Relaxed crystal structures

Cs2PbF6 (P-3m1), relaxed in HSE06:
{"group": "P-3m1", "cell": {"a": 6.509, "c": 5.111}, "sites": [["Cs", "2d", "1/3", "2/3", 0.6984], ["Pb", "1a", 0, 0, 0], ["F", "6i", 0.1541, 0.8459, 0.22]]}

Hg2SnF6 (R-3), relaxed in HSE06:
{"group": "R-3", "cell": {"a": 8.192, "c": 8.932}, "sites": [["Hg", "6c", 0, 0, 0.3581], ["Sn", "3a", 0, 0, 0], ["F", "18f", 0.1481, 0.2088, 0.1406]]}

CaPb2F6 (P-62m), relaxed in HSE06:
{"group": "P-62m", "cell": {"a": 6.441, "c": 3.624}, "sites": [["Pb", "2d", "1/3", "2/3", 0.5], ["Ca", "1a", 0, 0, 0], ["F", "3f", 0.6002, 0, 0], ["F", "3g", 0.2435, 0, 0.5]]}

HgCd2F6 (P-3m1), relaxed in HSE06:
{"group": "P-3m1", "cell": {"a": 3.865, "c": 9.477}, "sites": [["Hg", "1a", 0, 0, 0], ["Cd", "2d", "1/3", "2/3", 0.3369], ["F", "2c", 0, 0, 0.2567], ["F", "2d", "1/3", "2/3", 0.0892], ["F", "2d", "1/3", "2/3", 0.5821]]}

HgCd2F6 (I4/mmm), relaxed in HSE06:
{"group": "I4/mmm", "cell": {"a": 3.862, "c": 16.437}, "sites": [["Hg", "2a", 0, 0, 0], ["Cd", "4e", 0, 0, 0.3319], ["F", "4d", 0, 0.5, 0.25], ["F", "8g", 0, 0.5, 0.0864]]}

CdF2 (P42/mnm), relaxed in HSE06:
{"group": "P4_2/mnm", "cell": {"a": 5.142, "c": 3.52}, "sites": [["Cd", "2a", 0, 0, 0], ["F", "4f", 0.3068, 0.3068, 0]]}

PbMg2F6 (C2/m), relaxed in HSE06:
{"group": "C2/m", "cell": {"a": 10.02, "b": 3.939, "c": 7.443, "beta": 116.53}, "sites": [["Pb", "2a", 0, 0, 0], ["Mg", "4i", 0.8291, 0, 0.4139], ["F", "4i", 0.9856, 0, 0.3231], ["F", "4i", 0.6663, 0, 0.1405], ["F", "4i", 0.2973, 0, 0.4323]]}

HgZn2F6 (C2/m), relaxed in HSE06:
{"group": "C2/m", "cell": {"a": 10.293, "b": 3.893, "c": 7.136, "beta": 118.06}, "sites": [["Hg", "2a", 0, 0, 0], ["Zn", "4i", 0.8258, 0, 0.396], ["F", "4i", 0.9851, 0, 0.3095], ["F", "4i", 0.6498, 0, 0.111], ["F", "4i", 0.2929, 0, 0.4211]]}
